Relaxed structures: RbAuF6

Biaxial strain was applied to RbAuF6 in the (0001) plane. Positive strain is tensile. The atoms and the rest of the lattice relaxed, so that the only stress is the imposed one.

RbAuF6 (R-3), relaxed in PBEsol (VASP) (doubtful: two programs disagree under PBEsol):
{"group": "R-3", "cell": {"a": 7.679, "c": 7.568}, "sites": [["Au", "3b", 0, 0, 0.5], ["F", "18f", 0.0606, 0.837, 0.6515], ["Rb", "3a", 0, 0, 0]]}

RbAuF6 (R-3), relaxed in vdW-DF-C09 (SIESTA):
{"group": "R-3", "cell": {"a": 7.554, "c": 7.426}, "sites": [["Au", "3b", 0, 0, 0.5], ["F", "18f", 0.0498, 0.8234, 0.6561], ["Rb", "3a", 0, 0, 0]]}

RbAuF6 (R-3), -0.5% biaxial strain in the (0001) plane, relaxed in HSE06 (VASP) (doubtful: two programs disagree under PBEsol):
{"group": "R-3", "cell": {"a": 7.763, "c": 7.769}, "sites": [["Au", "3b", 0, 0, 0.5], ["F", "18f", 0.0643, 0.8431, 0.6458], ["Rb", "3a", 0, 0, 0]]}

RbAuF6 (R-3), -0.5% biaxial strain in the (0001) plane, relaxed in PBEsol (VASP) (doubtful: two programs disagree under PBEsol):
{"group": "R-3", "cell": {"a": 7.641, "c": 7.58}, "sites": [["Au", "3b", 0, 0, 0.5], ["F", "18f", 0.0596, 0.8354, 0.6514], ["Rb", "3a", 0, 0, 0]]}

RbAuF6 (R-3), -0.5% biaxial strain in the (0001) plane, relaxed in r2SCAN (VASP) (doubtful: two programs disagree under PBEsol):
{"group": "R-3", "cell": {"a": 7.549, "c": 7.54}, "sites": [["Au", "3b", 0, 0, 0.5], ["F", "18f", 0.0534, 0.8278, 0.6519], ["Rb", "3a", 0, 0, 0]]}

RbAuF6 (R-3), -0.5% biaxial strain in the (0001) plane, relaxed in vdW-DF-C09 (SIESTA):
{"group": "R-3", "cell": {"a": 7.521, "c": 7.429}, "sites": [["Au", "3b", 0, 0, 0.5], ["F", "18f", 0.049, 0.8221, 0.6562], ["Rb", "3a", 0, 0, 0]]}

RbAuF6 (R-3), +0.5% biaxial strain in the (0001) plane, relaxed in HSE06 (VASP) (doubtful: two programs disagree under PBEsol):
{"group": "R-3", "cell": {"a": 7.841, "c": 7.728}, "sites": [["Au", "3b", 0, 0, 0.5], ["F", "18f", 0.068, 0.8479, 0.6467], ["Rb", "3a", 0, 0, 0]]}

RbAuF6 (R-3), +0.5% biaxial strain in the (0001) plane, relaxed in PBEsol (VASP) (doubtful: two programs disagree under PBEsol):
{"group": "R-3", "cell": {"a": 7.718, "c": 7.555}, "sites": [["Au", "3b", 0, 0, 0.5], ["F", "18f", 0.0616, 0.8388, 0.6517], ["Rb", "3a", 0, 0, 0]]}

RbAuF6 (R-3), +0.5% biaxial strain in the (0001) plane, relaxed in r2SCAN (VASP) (doubtful: two programs disagree under PBEsol):
{"group": "R-3", "cell": {"a": 7.625, "c": 7.515}, "sites": [["Au", "3b", 0, 0, 0.5], ["F", "18f", 0.0551, 0.8308, 0.6522], ["Rb", "3a", 0, 0, 0]]}

RbAuF6 (R-3), +0.5% biaxial strain in the (0001) plane, relaxed in vdW-DF-C09 (SIESTA):
{"group": "R-3", "cell": {"a": 7.596, "c": 7.423}, "sites": [["Au", "3b", 0, 0, 0.5], ["F", "18f", 0.0503, 0.8248, 0.6561], ["Rb", "3a", 0, 0, 0]]}

RbAuF6 (R-3), +1% biaxial strain in the (0001) plane, relaxed in HSE06 (VASP) (doubtful: two programs disagree under PBEsol):
{"group": "R-3", "cell": {"a": 7.88, "c": 7.712}, "sites": [["Au", "3b", 0, 0, 0.5], ["F", "18f", 0.0692, 0.8499, 0.6469], ["Rb", "3a", 0, 0, 0]]}

RbAuF6 (R-3), +1% biaxial strain in the (0001) plane, relaxed in PBEsol (VASP) (doubtful: two programs disagree under PBEsol):
{"group": "R-3", "cell": {"a": 7.756, "c": 7.539}, "sites": [["Au", "3b", 0, 0, 0.5], ["F", "18f", 0.0639, 0.8414, 0.652], ["Rb", "3a", 0, 0, 0]]}

RbAuF6 (R-3), +1% biaxial strain in the (0001) plane, relaxed in r2SCAN (VASP) (doubtful: two programs disagree under PBEsol):
{"group": "R-3", "cell": {"a": 7.663, "c": 7.503}, "sites": [["Au", "3b", 0, 0, 0.5], ["F", "18f", 0.0559, 0.8323, 0.6523], ["Rb", "3a", 0, 0, 0]]}

RbAuF6 (R-3), +1% biaxial strain in the (0001) plane, relaxed in vdW-DF-C09 (SIESTA):
{"group": "R-3", "cell": {"a": 7.634, "c": 7.418}, "sites": [["Au", "3b", 0, 0, 0.5], ["F", "18f", 0.0502, 0.8255, 0.656], ["Rb", "3a", 0, 0, 0]]}

RbAuF6 (R-3), +1% biaxial strain in the (0001) plane, other dimensions held, relaxed in HSE06 (VASP) (doubtful: two programs disagree under PBEsol):
{"group": "R-3", "cell": {"a": 7.88, "c": 7.745}, "sites": [["Au", "3b", 0, 0, 0.5], ["F", "18f", 0.0698, 0.8503, 0.6464], ["Rb", "3a", 0, 0, 0]]}

RbAuF6 (R-3), +1% biaxial strain in the (0001) plane, other dimensions held, relaxed in PBEsol (VASP) (doubtful: two programs disagree under PBEsol):
{"group": "R-3", "cell": {"a": 7.756, "c": 7.569}, "sites": [["Au", "3b", 0, 0, 0.5], ["F", "18f", 0.0631, 0.8409, 0.6514], ["Rb", "3a", 0, 0, 0]]}

RbAuF6 (R-3), +1% biaxial strain in the (0001) plane, other dimensions held, relaxed in r2SCAN (VASP) (doubtful: two programs disagree under PBEsol):
{"group": "R-3", "cell": {"a": 7.663, "c": 7.526}, "sites": [["Au", "3b", 0, 0, 0.5], ["F", "18f", 0.0556, 0.8321, 0.6519], ["Rb", "3a", 0, 0, 0]]}

RbAuF6 (R-3), +1% biaxial strain in the (0001) plane, other dimensions held, relaxed in vdW-DF-C09 (SIESTA):
{"group": "R-3", "cell": {"a": 7.634, "c": 7.429}, "sites": [["Au", "3b", 0, 0, 0.5], ["F", "18f", 0.0511, 0.8262, 0.656], ["Rb", "3a", 0, 0, 0]]}
